Relaxed crystal structures

GaAs (F-43m), relaxed in HSEsol:
{"group": "F-43m", "cell": {"a": 5.629}, "sites": [["Ga", "4a", 0, 0, 0], ["As", "4c", 0.25, 0.25, 0.25]]}

IrB (F-43m), relaxed in HSEsol:
{"group": "F-43m", "cell": {"a": 4.646}, "sites": [["Ir", "4a", 0, 0, 0], ["B", "4c", 0.25, 0.25, 0.25]]}

RuSi (F-43m), relaxed in HSEsol:
{"group": "F-43m", "cell": {"a": 5.211}, "sites": [["Ru", "4a", 0, 0, 0], ["Si", "4c", 0.25, 0.25, 0.25]]}

BSb (F-43m), relaxed in HSEsol:
{"group": "F-43m", "cell": {"a": 5.196}, "sites": [["B", "4a", 0, 0, 0], ["Sb", "4c", 0.25, 0.25, 0.25]]}

GeSi (F-43m), relaxed in HSEsol:
{"group": "F-43m", "cell": {"a": 5.514}, "sites": [["Si", "4a", 0, 0, 0], ["Ge", "4c", 0.25, 0.25, 0.25]]}

HfSi (F-43m), relaxed in HSEsol:
{"group": "F-43m", "cell": {"a": 6.021}, "sites": [["Si", "4a", 0, 0, 0], ["Hf", "4c", 0.25, 0.25, 0.25]]}
